Relaxed point defects in B4C (Cm)

Each is one defect in a periodic cell, named by the atoms that it adds and removes. Nearby atoms may have rearranged, and its site needn't be the most stable one. Unless it was free, the lattice is the bulk crystal's, which may come from another functional.

One interstitial Ni atom (B252C63Ni), relaxed in r2SCAN:
316
Lattice="1.4592 0 13.2627 -10.6981 -8.3917 -4.4216 10.6981 -8.3917 4.4216" pbc="T T T"
B -8.285 -9.203 -3.087
B -8.323 -7.454 -3.073
B -5.344 -9.762 -2.136
B -5.376 -7.016 -2.147
B -4.462 -11.189 -1.625
B -8.897 -8.36 -1.623
B -4.501 -5.594 -1.631
B -6.246 -11.189 -1.506
B -6.297 -5.591 -1.518
C -5.238 -8.389 -1.315
B -6.589 -8.391 -0.856
B -2.223 -5.595 -0.851
B -2.195 -11.189 -0.839
C -3.53 -11.189 -0.328
C -7.929 -8.388 -0.346
C -3.557 -5.595 -0.336
B -0.021 -16.762 -0.005
C -2.643 -13.985 -0.023
B -4.373 -8.39 0.006
C -2.643 -8.395 -0.023
B -0.021 -5.616 -0.005
C -2.649 -2.798 -0.029
B 0.862 -15.331 0.521
B 0.873 -12.623 0.523
B -3.5 -12.55 0.529
B -3.501 -9.829 0.53
B 0.874 -9.756 0.522
B -7.874 -9.749 0.525
B -7.879 -7.029 0.524
B -3.504 -6.956 0.526
B 0.861 -7.047 0.522
B -3.511 -4.233 0.524
B 0.819 -4.18 0.502
B 0.818 -1.415 0.503
B -2 -14.881 1.345
B -1.994 -13.085 1.348
B 2.383 -12.089 1.344
B -6.366 -10.288 1.346
B 2.383 -10.289 1.344
B -1.994 -9.294 1.348
B -2 -7.498 1.344
B -6.369 -6.496 1.343
B 2.375 -6.533 1.349
B 2.413 -4.784 1.334
B -2.004 -3.7 1.343
B -2.003 -1.895 1.343
B -0.584 -15.856 1.433
B -0.571 -12.098 1.432
B -0.571 -10.28 1.432
B -4.945 -9.301 1.436
B -4.947 -7.484 1.436
B -0.585 -6.523 1.432
B -0.595 -4.708 1.44
Ni 2.125 -2.797 1.395
B -0.595 -0.887 1.439
B 0.932 -15.337 2.274
B -3.43 -12.563 2.278
B 0.945 -12.607 2.273
B 5.324 -12.562 2.272
B -7.803 -9.764 2.275
B -3.431 -9.815 2.279
B 0.946 -9.771 2.272
B 5.323 -9.816 2.273
B -7.807 -7.018 2.273
B -3.432 -6.97 2.275
B 0.931 -7.041 2.275
B 5.323 -6.97 2.274
B -3.437 -4.22 2.274
B 0.898 -4.224 2.299
B 5.354 -4.224 2.286
B 0.898 -1.372 2.3
B -2.557 -13.986 2.794
B 1.821 -11.189 2.79
B -2.557 -8.393 2.794
B 6.197 -8.393 2.791
B 1.801 -5.628 2.798
B -2.564 -2.797 2.788
B 0.023 -11.188 2.901
B -4.353 -8.392 2.908
B 4.401 -8.395 2.904
B 0.003 -5.626 2.914
C 1.071 -13.973 3.104
C -3.303 -11.189 3.104
C 5.451 -11.189 3.099
C -7.676 -8.392 3.101
C 1.071 -8.406 3.104
C -3.304 -5.595 3.1
C 5.46 -5.597 3.107
C 1.071 -2.799 3.145
B -0.271 -13.979 3.58
B -4.645 -11.189 3.584
B 4.108 -11.189 3.575
B -9.018 -8.392 3.579
B -0.271 -8.399 3.58
B 8.475 -8.391 3.571
B -4.646 -5.598 3.577
B 4.109 -5.596 3.566
B -0.281 -2.798 3.568
C -1.61 -13.986 4.084
C -5.984 -11.189 4.085
C 2.77 -11.189 4.082
C -1.61 -8.392 4.084
C 7.141 -8.392 4.085
C -5.984 -5.596 4.081
C 2.769 -5.599 4.076
C -1.616 -2.797 4.08
B 1.946 -13.983 4.421
C 3.679 -13.986 4.396
B -2.43 -11.188 4.423
C -0.695 -11.19 4.394
B 6.317 -11.189 4.422
B -6.807 -8.395 4.426
C -5.075 -8.394 4.399
B 1.946 -8.394 4.421
C 3.679 -8.394 4.396
B -2.437 -5.596 4.423
C -0.706 -5.605 4.4
B 6.325 -5.595 4.428
B 1.953 -2.797 4.447
C 3.691 -2.798 4.4
B -1.558 -12.624 4.945
B 2.82 -12.549 4.945
B -1.556 -9.754 4.944
B 2.819 -9.829 4.946
B 7.189 -9.753 4.945
B -5.934 -6.957 4.945
B -1.564 -7.034 4.949
B 2.821 -6.958 4.944
B 7.193 -7.031 4.949
B -1.56 -4.16 4.944
B 2.823 -4.238 4.947
B -5.937 -9.832 4.955
B -0.05 -15.881 5.765
B 4.328 -13.087 5.764
B -0.043 -12.09 5.761
B -0.043 -10.289 5.76
B -4.428 -9.295 5.773
B 4.327 -9.292 5.765
B -4.427 -7.494 5.765
B 4.329 -7.49 5.765
B -0.05 -6.497 5.765
B -0.049 -4.695 5.764
B 4.332 -3.699 5.767
B -0.049 -0.9 5.764
B 1.374 -14.894 5.852
B 1.378 -13.076 5.853
B -2.999 -12.097 5.858
B 5.746 -12.098 5.855
B -2.999 -10.28 5.858
B 5.746 -10.28 5.855
B -7.381 -9.305 5.859
B 1.377 -9.301 5.852
B -7.377 -7.484 5.853
B 1.375 -7.484 5.852
B -3.006 -6.507 5.856
B 5.751 -6.502 5.858
B -3.004 -4.688 5.855
B 5.753 -4.685 5.859
B 1.378 -3.708 5.86
B 1.378 -1.886 5.86
B -1.477 -12.611 6.691
B 2.894 -12.564 6.694
B -5.867 -9.825 6.709
B -1.476 -9.767 6.69
B 2.893 -9.814 6.694
B 7.262 -9.766 6.695
B -5.862 -6.97 6.693
B -1.485 -7.019 6.695
B 2.892 -6.968 6.694
B 7.266 -7.016 6.698
B -1.486 -4.174 6.691
B 2.895 -4.222 6.698
B 3.767 -13.988 7.211
B -0.598 -11.189 7.205
B -4.989 -8.393 7.213
B 3.767 -8.391 7.211
B -0.61 -5.596 7.21
B 3.769 -2.798 7.215
B 1.971 -13.986 7.323
B -2.385 -11.188 7.323
B 6.341 -11.189 7.325
B -6.788 -8.389 7.322
B 1.971 -8.391 7.323
B 10.702 -8.36 7.335
B -2.408 -5.596 7.325
B 6.345 -5.593 7.33
B 1.972 -2.797 7.327
C -1.348 -13.983 7.518
C -5.73 -11.189 7.537
C 3.024 -11.189 7.518
C -1.348 -8.395 7.518
C 7.394 -8.391 7.522
C -5.733 -5.594 7.52
C 3.023 -5.595 7.523
C -1.358 -2.797 7.512
B 1.683 -11.189 7.996
B -2.692 -8.384 7.985
B 6.052 -8.389 7.998
B 1.68 -5.594 8
C 0.345 -11.189 8.5
C -4.027 -8.384 8.497
C 4.714 -8.391 8.503
C 0.338 -5.596 8.499
B -0.481 -13.985 8.84
C 1.251 -13.987 8.815
B -4.79 -11.189 8.812
C -3.083 -11.19 8.815
B 3.891 -11.189 8.842
C 5.623 -11.19 8.817
C -7.525 -8.369 8.809
B -0.481 -8.392 8.84
C 1.251 -8.392 8.815
B 8.262 -8.389 8.845
C 9.992 -8.383 8.822
B -4.862 -5.591 8.84
C -3.13 -5.594 8.818
B 3.891 -5.59 8.847
C 5.623 -5.593 8.821
B -0.492 -2.797 8.835
C 1.242 -2.798 8.811
B 0.388 -15.422 9.363
B -3.958 -12.632 9.357
B 0.393 -12.55 9.362
B 4.763 -12.626 9.366
B 0.392 -9.828 9.363
B 4.764 -9.752 9.365
B 9.136 -9.826 9.366
B -3.957 -9.747 9.356
B -3.99 -7.03 9.366
B 0.39 -6.956 9.363
B 4.763 -7.029 9.367
B 9.135 -6.952 9.37
B -3.989 -4.156 9.365
B 0.381 -4.234 9.359
B 4.763 -4.155 9.376
B 0.383 -1.361 9.359
B 1.899 -14.889 10.183
B 1.901 -13.087 10.182
B -2.454 -12.091 10.187
B 6.273 -12.09 10.185
B -2.454 -10.287 10.187
B 6.274 -10.288 10.185
B 1.9 -9.291 10.182
B 1.9 -7.49 10.183
B -2.48 -6.495 10.186
B 6.271 -6.493 10.187
B -2.482 -4.693 10.183
B 6.27 -4.692 10.194
B 1.892 -3.697 10.18
B 1.893 -1.898 10.18
B -1.056 -14.893 10.271
B -1.045 -13.078 10.274
B 3.321 -12.098 10.274
B 3.321 -10.28 10.274
B -5.357 -10.225 10.274
B -1.046 -9.3 10.274
B 7.694 -9.298 10.276
B -1.055 -7.485 10.272
B 7.693 -7.479 10.278
B -5.434 -6.491 10.275
B 3.32 -6.502 10.274
B 3.318 -4.681 10.281
B -1.065 -3.707 10.265
B -1.064 -1.888 10.266
B 0.458 -15.407 11.111
B 0.467 -12.564 11.111
B 4.837 -12.612 11.115
B 0.466 -9.814 11.112
B 4.838 -9.766 11.114
B 9.211 -9.812 11.114
B 0.46 -6.971 11.11
B 4.835 -7.016 11.116
B 9.214 -6.967 11.116
B 0.449 -4.22 11.104
B 4.833 -4.161 11.129
B 0.45 -1.374 11.104
B 1.337 -13.986 11.628
B 5.713 -11.189 11.632
B 1.337 -8.393 11.628
B 10.088 -8.391 11.632
B 5.709 -5.594 11.634
B 1.313 -2.798 11.606
B -0.459 -13.985 11.745
B 3.916 -11.189 11.745
B -0.459 -8.392 11.745
B 8.29 -8.389 11.747
B 3.91 -5.596 11.743
B -0.473 -2.797 11.732
C 0.6 -11.189 11.934
C 4.965 -8.392 11.942
C 0.578 -5.598 11.935
B 3.621 -13.984 12.413
B 7.999 -11.189 12.414
B 3.621 -8.394 12.413
B 8.006 -5.603 12.407
B 3.673 -2.798 12.64
C 2.282 -13.978 12.919
C 6.661 -11.189 12.922
C 2.282 -8.4 12.919
C 11.036 -8.391 12.92
C 6.67 -5.602 12.918
C 2.231 -2.797 12.877
C 3.194 -11.19 13.238
C 7.568 -8.394 13.239
C 3.173 -5.619 13.23
B 1.461 -11.189 13.261
B 5.836 -8.394 13.262
B 6.708 -9.83 13.787
B 6.709 -6.957 13.787
B 8.216 -9.293 14.605
B 8.219 -7.492 14.607
B 5.267 -13.072 14.696
B 5.267 -9.306 14.695
B 5.265 -7.496 14.697
B 5.341 -3.761 14.695
C 11.276 -8.389 16.356

One interstitial Ni atom (B252C63Ni, charge +1, atomic moments summing to 0.8 μB), relaxed in r2SCAN:
316
Lattice="1.4592 0 13.2627 -10.6981 -8.3917 -4.4216 10.6981 -8.3917 4.4216" pbc="T T T"
B -8.32 -9.203 -3.095
B -8.321 -7.455 -3.075
B -5.338 -9.755 -2.133
B -5.376 -7.013 -2.147
B -4.456 -11.189 -1.619
B -8.889 -8.363 -1.624
B -4.502 -5.593 -1.631
B -6.229 -11.189 -1.488
B -6.298 -5.59 -1.517
C -5.239 -8.387 -1.315
B -2.228 -5.595 -0.857
B -2.187 -11.189 -0.835
B -6.582 -8.375 -0.832
C -3.524 -11.189 -0.329
C -7.929 -8.39 -0.345
C -3.559 -5.594 -0.337
C -2.641 -13.985 -0.023
B -4.37 -8.39 0.006
C -2.641 -8.394 -0.023
B -0.033 -5.619 -0.007
C -2.652 -2.798 -0.03
B 0.864 -15.331 0.516
B -3.497 -12.55 0.529
B 0.873 -12.622 0.523
B -3.499 -9.828 0.53
B 0.874 -9.757 0.522
B -7.874 -9.749 0.527
B -7.881 -7.026 0.524
B -3.503 -6.955 0.525
B 0.863 -7.048 0.516
B -3.515 -4.233 0.523
B 0.807 -4.181 0.497
B 0.805 -1.415 0.497
B -2 -14.879 1.344
B -1.992 -13.084 1.347
B 2.382 -12.089 1.343
B -6.365 -10.287 1.347
B 2.383 -10.29 1.343
B -1.993 -9.295 1.348
B -1.999 -7.5 1.344
B -6.37 -6.497 1.343
B 2.377 -6.532 1.347
B 2.375 -4.783 1.327
B -2.01 -3.699 1.342
B -2.01 -1.896 1.342
B -0.581 -15.857 1.432
B -0.571 -12.097 1.431
B -0.571 -10.281 1.431
B -4.944 -9.301 1.435
B -4.946 -7.484 1.435
B -0.582 -6.522 1.432
B -0.603 -4.707 1.438
Ni 2.134 -2.797 1.397
B -0.603 -0.889 1.438
B 0.936 -15.339 2.276
B -3.429 -12.563 2.277
B 0.944 -12.607 2.272
B 5.322 -12.561 2.272
B -7.803 -9.764 2.276
B -3.43 -9.815 2.278
B 0.946 -9.771 2.271
B 5.321 -9.817 2.273
B -7.808 -7.018 2.273
B -3.431 -6.969 2.274
B 0.936 -7.039 2.277
B 5.323 -6.973 2.273
B -3.441 -4.22 2.273
B 0.887 -4.218 2.302
B 5.36 -4.231 2.29
B 0.887 -1.378 2.304
B -2.556 -13.986 2.793
B 1.822 -11.189 2.79
B -2.556 -8.393 2.793
B 6.196 -8.394 2.79
B 1.809 -5.624 2.797
B -2.57 -2.797 2.787
B 0.023 -11.188 2.901
B -4.352 -8.392 2.906
B 4.4 -8.396 2.904
B -0.002 -5.625 2.913
C 1.07 -13.976 3.102
C -3.301 -11.189 3.102
C 5.448 -11.189 3.098
C -7.677 -8.391 3.1
C 1.07 -8.402 3.102
C -3.305 -5.595 3.099
C 5.458 -5.6 3.106
C 1.054 -2.798 3.151
B -0.271 -13.97 3.585
B -4.643 -11.189 3.58
B 4.106 -11.189 3.575
B -9.02 -8.388 3.576
B -0.271 -8.408 3.585
B 8.471 -8.391 3.565
B -4.648 -5.596 3.576
B 4.116 -5.612 3.589
B -0.298 -2.798 3.594
C -1.611 -13.985 4.084
C -5.983 -11.189 4.083
C 2.768 -11.189 4.082
C -1.611 -8.393 4.084
C 7.139 -8.392 4.084
C -5.986 -5.596 4.081
C 2.769 -5.596 4.076
C -1.632 -2.797 4.084
B 1.945 -13.983 4.42
C 3.678 -13.985 4.395
B -2.43 -11.189 4.42
C -0.695 -11.19 4.393
B 6.313 -11.189 4.42
B -6.808 -8.394 4.423
C -5.076 -8.395 4.397
B 1.945 -8.394 4.42
C 3.678 -8.394 4.395
B 10.666 -8.368 4.415
B -2.44 -5.597 4.422
C -0.708 -5.604 4.399
B 6.328 -5.595 4.428
B 1.951 -2.797 4.449
C 3.692 -2.798 4.402
B -1.557 -12.624 4.945
B 2.819 -12.549 4.944
B -5.936 -9.831 4.949
B -1.556 -9.755 4.944
B 2.817 -9.829 4.945
B 7.185 -9.753 4.944
B -5.935 -6.957 4.943
B -1.565 -7.035 4.948
B 2.819 -6.96 4.945
B 7.194 -7.032 4.947
B -1.566 -4.162 4.946
B 2.822 -4.238 4.948
B -0.05 -15.881 5.764
B 4.326 -13.087 5.762
B -0.044 -12.09 5.76
B -0.043 -10.289 5.76
B -4.426 -9.294 5.768
B 4.326 -9.292 5.763
B -4.427 -7.493 5.763
B 4.329 -7.491 5.764
B -0.051 -6.497 5.764
B -0.051 -4.695 5.763
B 4.332 -3.7 5.768
B -0.052 -0.901 5.763
B 1.373 -14.894 5.852
B 1.376 -13.076 5.852
B -2.999 -12.097 5.854
B 5.742 -12.098 5.854
B -2.998 -10.28 5.855
B 5.743 -10.28 5.854
B -7.382 -9.306 5.855
B 1.376 -9.301 5.851
B -7.379 -7.484 5.852
B 1.373 -7.483 5.852
B -3.007 -6.507 5.855
B 5.751 -6.503 5.856
B -3.007 -4.689 5.856
B 5.755 -4.685 5.857
B 1.376 -3.708 5.86
B 1.376 -1.886 5.861
B -1.478 -12.611 6.69
B 2.893 -12.564 6.692
B -5.863 -9.819 6.7
B -1.476 -9.767 6.689
B 2.891 -9.814 6.693
B 7.258 -9.765 6.694
B -5.862 -6.968 6.691
B -1.486 -7.018 6.694
B 2.891 -6.968 6.693
B 7.266 -7.017 6.696
B -1.488 -4.174 6.692
B 2.894 -4.222 6.698
B 3.766 -13.987 7.21
B -0.598 -11.189 7.205
B -4.987 -8.392 7.21
B 3.766 -8.391 7.21
B -0.611 -5.596 7.209
B 3.769 -2.798 7.214
B 1.97 -13.985 7.322
B -2.384 -11.188 7.318
B 6.336 -11.188 7.324
B -6.786 -8.389 7.317
B 1.97 -8.391 7.322
B 10.697 -8.361 7.335
B -2.409 -5.596 7.324
B 6.346 -5.594 7.328
B 1.971 -2.797 7.327
C -1.347 -13.984 7.517
C -5.718 -11.189 7.531
C 3.024 -11.189 7.517
C -1.347 -8.395 7.516
C 7.393 -8.391 7.52
C -5.732 -5.595 7.518
C 3.021 -5.595 7.521
C -1.36 -2.797 7.511
B 1.683 -11.189 7.995
B -2.691 -8.379 7.98
B 6.05 -8.391 7.997
B 1.678 -5.598 7.998
C 0.345 -11.189 8.5
C -4.028 -8.384 8.497
C 4.712 -8.391 8.502
C 0.337 -5.596 8.497
B -0.481 -13.986 8.838
C 1.25 -13.988 8.814
B -4.777 -11.189 8.803
C -3.082 -11.19 8.811
B 3.889 -11.189 8.841
C 5.62 -11.19 8.816
C -7.522 -8.37 8.807
B -0.481 -8.391 8.838
C 1.25 -8.392 8.814
B 8.258 -8.388 8.844
C 9.99 -8.384 8.821
B -4.863 -5.59 8.838
C -3.13 -5.594 8.816
B 3.89 -5.591 8.844
C 5.622 -5.593 8.818
B -0.494 -2.797 8.833
C 1.24 -2.798 8.81
B 0.388 -15.423 9.362
B -3.951 -12.64 9.356
B 0.394 -12.55 9.361
B 4.761 -12.626 9.365
B 0.392 -9.828 9.362
B 4.763 -9.753 9.364
B 9.13 -9.825 9.369
B -3.95 -9.739 9.354
B -3.988 -7.027 9.365
B 0.389 -6.956 9.361
B 4.761 -7.03 9.365
B 9.134 -6.951 9.368
B -3.99 -4.156 9.364
B 0.379 -4.235 9.357
B 4.764 -4.155 9.37
B 0.381 -1.36 9.356
B 1.898 -14.889 10.182
B 1.901 -13.088 10.181
B -2.453 -12.091 10.185
B 6.271 -12.09 10.184
B -2.453 -10.288 10.184
B 6.272 -10.289 10.183
B 1.9 -9.292 10.181
B 1.899 -7.49 10.182
B -2.479 -6.495 10.185
B 6.27 -6.494 10.185
B -2.483 -4.694 10.182
B 6.273 -4.693 10.189
B 1.889 -3.698 10.176
B 1.89 -1.898 10.176
B -1.056 -14.894 10.271
B -1.043 -13.08 10.273
B 3.319 -12.098 10.273
B -5.327 -10.277 10.278
B 3.32 -10.28 10.274
B -1.043 -9.298 10.273
B 7.69 -9.297 10.277
B -1.055 -7.484 10.271
B 7.692 -7.479 10.277
B -5.429 -6.492 10.273
B 3.318 -6.501 10.273
B 3.317 -4.68 10.277
B -1.067 -3.707 10.264
B -1.066 -1.887 10.265
B 0.458 -15.406 11.11
B 0.468 -12.564 11.11
B 4.836 -12.611 11.114
B 0.467 -9.815 11.111
B 4.837 -9.767 11.113
B 9.209 -9.813 11.114
B 0.46 -6.972 11.109
B 4.835 -7.018 11.113
B 9.213 -6.968 11.115
B 0.446 -4.221 11.102
B 4.836 -4.167 11.12
B 0.447 -1.373 11.101
B 1.337 -13.986 11.627
B 5.712 -11.189 11.63
B 1.337 -8.393 11.627
B 10.087 -8.391 11.63
B 5.711 -5.595 11.632
B 1.306 -2.798 11.599
B -0.459 -13.985 11.745
B 3.915 -11.189 11.745
B -0.459 -8.393 11.745
B 8.289 -8.389 11.746
B 3.912 -5.596 11.738
B -0.478 -2.797 11.733
C 0.604 -11.189 11.932
C 4.966 -8.392 11.939
C 0.576 -5.597 11.933
B 3.622 -13.975 12.406
B 7.996 -11.189 12.413
B 3.622 -8.403 12.406
B 8.006 -5.608 12.402
B 3.654 -2.797 12.527
C 2.284 -13.98 12.919
C 6.659 -11.189 12.922
C 2.284 -8.399 12.919
C 11.035 -8.39 12.919
C 6.67 -5.602 12.918
C 2.238 -2.797 12.873
C 3.194 -11.19 13.238
C 7.568 -8.394 13.238
C 3.175 -5.617 13.228
B 1.462 -11.189 13.26
B 5.835 -8.395 13.26
B 6.706 -9.831 13.786
B 6.711 -6.96 13.786
B 8.214 -9.293 14.603
B 8.219 -7.492 14.606
B 5.265 -13.073 14.695
B 5.265 -9.305 14.694
B 5.269 -7.495 14.696
B 5.37 -3.709 14.7
C 11.275 -8.39 16.355
